Relaxed structures: Nb5MoSn2

One point defect at a time was put into Nb5MoSn2: Nb vacancy (site 1 of 2); Sn vacancy; C interstitial. The perfect cell has 32 atoms. Its lattice was held, and the atoms relaxed.

A neutral Nb vacancy (site 1 of 2) in Nb5MoSn2 (P-4m2), 32-atom cell, relaxed in r2SCAN:
{"group": "I-4m2", "cell": {"a": 10.514, "c": 10.559}, "sites": [["Mo", "2c", 0, 0.5, 0.25], ["Mo", "2d", 0, 0.5, 0.75], ["Mo", "4e", 0, 0, 0.2511], ["Nb", "2b", 0, 0, 0.5], ["Nb", "4f", 0, 0.5, 0.0022], ["Nb", "16j", 0.1248, 0.2514, 0.3738], ["Nb", "16j", 0.125, 0.2527, 0.8701], ["Sn", "8i", 0, 0.2451, 0.1225], ["Sn", "8i", 0, 0.25, 0.6235]]}

A neutral Nb vacancy (site 1 of 2) in Nb5MoSn2 (P-4m2), 32-atom cell, relaxed in PBEsol:
{"group": "I-4m2", "cell": {"a": 10.431, "c": 10.469}, "sites": [["Mo", "2c", 0, 0.5, 0.25], ["Mo", "2d", 0, 0.5, 0.75], ["Mo", "4e", 0, 0, 0.2521], ["Nb", "2b", 0, 0, 0.5], ["Nb", "4f", 0, 0.5, 0.0029], ["Nb", "16j", 0.1246, 0.2527, 0.87], ["Nb", "16j", 0.1247, 0.2517, 0.3733], ["Sn", "8i", 0, 0.2437, 0.1219], ["Sn", "8i", 0, 0.25, 0.623]]}

A neutral Sn vacancy in Nb5MoSn2 (P-4m2), 32-atom cell, relaxed in r2SCAN:
{"group": "Imm2", "cell": {"a": 10.514, "b": 10.514, "c": 10.559}, "sites": [["Mo", "4d", 0, 0.2517, 0.2538], ["Mo", "4d", 0, 0.2523, 0.7543], ["Nb", "4c", 0.1225, 0, 0.3727], ["Nb", "4c", 0.1232, 0, 0.8663], ["Nb", "4c", 0.1256, 0.5, 0.8733], ["Nb", "4c", 0.1258, 0.5, 0.3739], ["Nb", "4d", 0, 0.2394, 0.5025], ["Nb", "4d", 0, 0.2511, 0.9979], ["Nb", "8e", 0.2459, 0.1257, 0.6266], ["Nb", "8e", 0.2493, 0.1277, 0.1267], ["Sn", "2a", 0, 0, 0.1222], ["Sn", "2b", 0, 0.5, 0.125], ["Sn", "2b", 0, 0.5, 0.6225], ["Sn", "8e", 0.2492, 0.2502, 0.3757]]}

A neutral Sn vacancy in Nb5MoSn2 (P-4m2), 32-atom cell, relaxed in PBEsol:
{"group": "Imm2", "cell": {"a": 10.431, "b": 10.431, "c": 10.469}, "sites": [["Mo", "4d", 0, 0.2517, 0.2523], ["Mo", "4d", 0, 0.2518, 0.7529], ["Nb", "4c", 0.1221, 0, 0.3735], ["Nb", "4c", 0.1228, 0, 0.8648], ["Nb", "4c", 0.1253, 0.5, 0.8728], ["Nb", "4c", 0.1255, 0.5, 0.3737], ["Nb", "4d", 0, 0.2372, 0.5049], ["Nb", "4d", 0, 0.251, 0.9988], ["Nb", "8e", 0.2451, 0.1257, 0.6271], ["Nb", "8e", 0.249, 0.1274, 0.1268], ["Sn", "2a", 0, 0, 0.1222], ["Sn", "2b", 0, 0.5, 0.1246], ["Sn", "2b", 0, 0.5, 0.622], ["Sn", "8e", 0.249, 0.2501, 0.3759]]}

A neutral C interstitial in Nb5MoSn2 (P-4m2), 32-atom cell, relaxed in r2SCAN:
33
Lattice="5.257 5.257 5.2795 -5.257 5.257 -5.2795 -5.257 5.257 5.2795" pbc="T T T"
Sn -2.685 5.26 -1.426
Nb -6.564 7.882 -1.392
Nb -3.958 7.901 -1.41
Nb -2.85 6.697 1.103
Sn 0.028 2.593 1.233
Sn -0.027 7.951 1.245
Nb -2.617 3.965 1.27
Sn -5.368 7.95 1.271
Nb -7.923 9.228 1.28
Nb -2.657 9.281 1.304
C -1.276 5.693 1.721
Mo -5.243 5.288 2.557
Mo -0.036 10.538 2.569
Mo -5.289 10.557 2.59
Mo 0.24 5.079 2.687
Sn -2.637 5.267 3.923
Sn 2.734 5.285 3.937
Nb -6.58 7.937 3.924
Nb -3.953 7.898 3.862
Nb -1.319 7.903 3.888
Nb 1.299 7.871 3.889
Sn -2.659 10.532 3.921
Nb -6.587 13.147 3.876
Nb -3.951 13.179 3.905
Nb -5.242 5.292 5.221
Nb -5.29 10.539 5.199
Nb -0.039 10.529 5.215
Nb 0.025 5.313 5.264
Nb -2.603 6.576 6.532
Sn 0.014 7.927 6.541
Nb -2.611 9.219 6.544
Nb 2.639 6.587 6.571
Nb -2.661 11.831 6.559

A neutral C interstitial in Nb5MoSn2 (P-4m2), 32-atom cell, relaxed in PBEsol:
33
Lattice="5.2157 5.2157 5.2344 -5.2157 5.2157 -5.2344 -5.2157 5.2157 5.2344" pbc="T T T"
Sn -2.661 5.216 -1.411
Nb -6.513 7.818 -1.384
Nb -3.926 7.839 -1.396
Nb -2.841 6.651 1.09
Sn 0.028 2.577 1.223
Sn -0.03 7.885 1.23
Nb -2.59 3.94 1.262
Sn -5.334 7.889 1.261
Nb -7.862 9.157 1.268
Nb -2.638 9.21 1.293
C -1.266 5.669 1.722
Mo -5.204 5.248 2.535
Mo -0.036 10.455 2.547
Mo -5.247 10.476 2.565
Mo 0.25 5.04 2.67
Nb -3.926 7.836 3.827
Nb -1.307 7.829 3.844
Nb 1.289 7.808 3.85
Nb -6.532 13.041 3.837
Sn -2.616 5.224 3.886
Sn 2.718 5.241 3.906
Nb -6.526 7.873 3.89
Sn -2.64 10.447 3.888
Nb -3.922 13.077 3.872
Nb -5.199 5.249 5.177
Nb 0.025 5.267 5.224
Nb -0.04 10.445 5.167
Nb -5.251 10.456 5.165
Nb -2.583 6.522 6.477
Nb 2.617 6.535 6.516
Sn 0.017 7.866 6.48
Nb -2.588 9.143 6.489
Nb -2.643 11.735 6.506
